Relaxed point defects in Ti3Ga2N (P4132)

Each is one defect in a periodic cell, named by the atoms that it adds and removes. Nearby atoms may have rearranged, and its site needn't be the most stable one. Unless it was free, the lattice is the bulk crystal's, which may come from another functional.

One interstitial Cl atom (ClGa32N16Ti48), relaxed in r2SCAN with the lattice free:
97
Lattice="6.8686 6.8787 -6.882 -6.8831 6.8806 -6.8947 -6.8705 6.8774 6.879" pbc="T T T"
Ga 1.193 12.525 -11.596
Ti -1.507 13.477 -11.205
Ti -2.657 15.797 -10.117
Ti 1.978 10.577 -9.468
Ga -2.283 11.513 -9.148
Ti 0.279 12.821 -8.985
Ti -0.307 9.447 -8.348
Ga -4.702 8.105 -8.107
Ga 2.168 8.1 -8.11
Ga -4.748 14.998 -8.142
Ti -2.074 14.101 -8.044
N 0.891 11.115 -7.785
Ga -2.997 9.826 -7.373
Ga 3.897 9.821 -7.366
Ga -2.981 16.703 -7.398
N -0.447 13.398 -7.338
Ti -4.502 12.294 -7.239
Ti -0.733 11.638 -6.607
Ga -6.431 7.361 -6.396
Ga 0.446 7.361 -6.403
Ga -6.429 14.247 -6.399
Ti -5.495 10.02 -6.033
Ti 1.431 10.019 -6.012
Ti -5.49 16.939 -6.042
Cl -2.656 12.897 -5.948
Ga -1.268 9.054 -5.648
Ti 3.122 7.722 -5.454
Ti -3.751 7.715 -5.441
Ti -3.803 14.846 -5.444
Ti -3.208 10.939 -4.813
Ga 1.184 5.649 -4.691
Ga -5.683 12.511 -4.681
Ga 1.224 12.497 -4.62
Ti -1.482 6.591 -4.306
N -4.389 9.398 -4.283
N 2.539 9.454 -4.317
Ti -8.351 13.487 -4.311
N -4.359 16.384 -4.262
Ti -1.437 13.485 -4.043
Ga -7.405 17.667 -3.96
Ga -0.516 3.948 -3.905
Ga -7.407 10.819 -3.947
Ga -0.523 10.786 -3.912
Ti -6.044 8.302 -3.721
Ti 0.817 8.316 -3.725
Ti -6.064 15.204 -3.721
Ti -9.489 15.747 -3.175
Ti -2.618 8.835 -3.142
Ti -2.618 15.772 -3.137
Ga -3.956 6.375 -2.957
Ga 2.877 6.378 -2.988
Ga -10.821 13.276 -2.949
Ga -3.976 13.275 -2.948
N -7.759 7.802 -2.701
Ti 1.948 3.709 -2.579
N -0.897 7.73 -2.582
Ti -4.923 10.58 -2.579
Ti 1.952 10.597 -2.583
N -7.774 14.61 -2.591
Ga -2.242 4.674 -2.201
Ga -2.251 11.534 -2.2
Ga -9.116 11.553 -2.217
Ti 0.217 6.018 -2.015
Ti -6.632 12.897 -2.009
Ti 0.264 12.887 -1.953
Ti -7.183 9.506 -1.485
Ti -0.311 2.578 -1.422
Ti -0.312 9.447 -1.444
Ga -4.671 8.128 -1.239
N 0.785 4.264 -0.873
Ti -2.03 7.154 -0.86
N -6.052 11.184 -0.867
N 0.825 11.171 -0.86
Ti -8.901 14.028 -0.872
Ti -2.03 14.018 -0.847
Ga -2.973 9.833 -0.481
Ti -4.278 5.41 -0.267
Ti -11.201 12.315 -0.288
Ti -4.335 12.302 -0.283
Ti -0.894 4.887 0.28
Ti -0.895 11.749 0.28
Ti -7.77 11.764 0.262
Ga -6.245 7.532 0.708
N -9.477 12.893 0.845
N -2.597 6.022 0.868
Ti -5.471 10.054 0.855
N -2.62 12.88 0.855
Ga -1.269 2.206 1.226
Ga -1.26 9.078 1.23
Ga -8.148 9.143 1.281
Ti -3.72 7.736 1.453
Ti -3.182 4.297 2
Ti -10.062 11.179 1.98
Ti -3.21 11.168 1.982
N -4.312 9.468 2.59
Ti -6.027 8.333 3.211
N -7.739 7.779 4.371
